Relaxed structures from a DFT study of the reaction CH3CH2OH* → CH2CH2OH* + H* on Rh(111) precovered with 9.9 CO per nm²

They can include metastable forms and reference structures, such as a clean host or a free molecule. Learned potentials proposed many of the starting structures, and made any amorphous part.

A slab (C10O10Rh64), relaxed in rev-vdW-DF2 with the first 32 atoms held:
84
Lattice="10.7803 0 0 -5.3901 9.336 0 0 0 25" pbc="T T F"
Rh 0 1.556 6
Rh 2.695 1.556 6
Rh 5.39 1.556 6
Rh 8.085 1.556 6
Rh -1.347 3.89 6
Rh 1.347 3.89 6
Rh 4.043 3.89 6
Rh 6.738 3.89 6
Rh -2.695 6.224 6
Rh 0 6.224 6
Rh 2.695 6.224 6
Rh 5.39 6.224 6
Rh -4.043 8.558 6
Rh -1.348 8.558 6
Rh 1.348 8.558 6
Rh 4.043 8.558 6
Rh 1.347 0.778 8.2
Rh 4.043 0.778 8.2
Rh 6.738 0.778 8.2
Rh 9.433 0.778 8.2
Rh 0 3.112 8.2
Rh 2.695 3.112 8.2
Rh 5.39 3.112 8.2
Rh 8.085 3.112 8.2
Rh -1.347 5.446 8.2
Rh 1.347 5.446 8.2
Rh 4.043 5.446 8.2
Rh 6.738 5.446 8.2
Rh -2.695 7.78 8.2
Rh 0 7.78 8.2
Rh 2.695 7.78 8.2
Rh 5.39 7.78 8.2
Rh 2.692 0.004 10.368
Rh 8.086 0.002 10.391
Rh 10.767 0.009 10.359
Rh 1.348 2.342 10.361
Rh 4.035 2.329 10.357
Rh 6.729 2.336 10.384
Rh 9.426 2.329 10.365
Rh 0.003 4.67 10.363
Rh 2.694 4.672 10.371
Rh 5.387 4.674 10.358
Rh 8.081 4.665 10.367
Rh -4.045 7.005 10.35
Rh -1.352 7.004 10.37
Rh 1.354 6.998 10.379
Rh 4.037 7.002 10.37
Rh 0.002 9.335 10.384
Rh 0.009 1.542 12.557
Rh 2.695 1.567 12.575
Rh -1.354 3.883 12.626
Rh 1.33 3.89 12.647
Rh 4.035 3.886 12.604
Rh -0.025 6.225 12.636
Rh 5.403 6.197 12.581
Rh -2.738 6.272 12.558
Rh 5.343 1.554 12.69
Rh 8.029 1.594 12.658
Rh 6.736 3.926 12.701
Rh 2.724 6.242 12.679
Rh -1.387 8.525 12.715
Rh -4.061 8.575 12.661
Rh 1.309 8.567 12.685
Rh 4.05 8.552 12.682
C 2.761 4.61 14.044
C 0.028 0.115 14.061
C 6.816 0.767 14.112
C 8.193 3.218 14.116
C -0.111 4.664 14.07
C 0.065 7.605 14.125
C -2.852 7.746 14.09
C 3.953 1.574 14.156
C 5.907 5.053 14.161
C 3.252 7.479 14.204
O 0.034 0.253 15.23
O 2.806 4.527 15.217
O -0.076 4.652 15.243
O 6.823 0.765 15.286
O 3.86 1.583 15.321
O 8.196 3.204 15.288
O 5.826 5.11 15.325
O -2.859 7.624 15.26
O 0.051 7.629 15.297
O 3.223 7.494 15.37
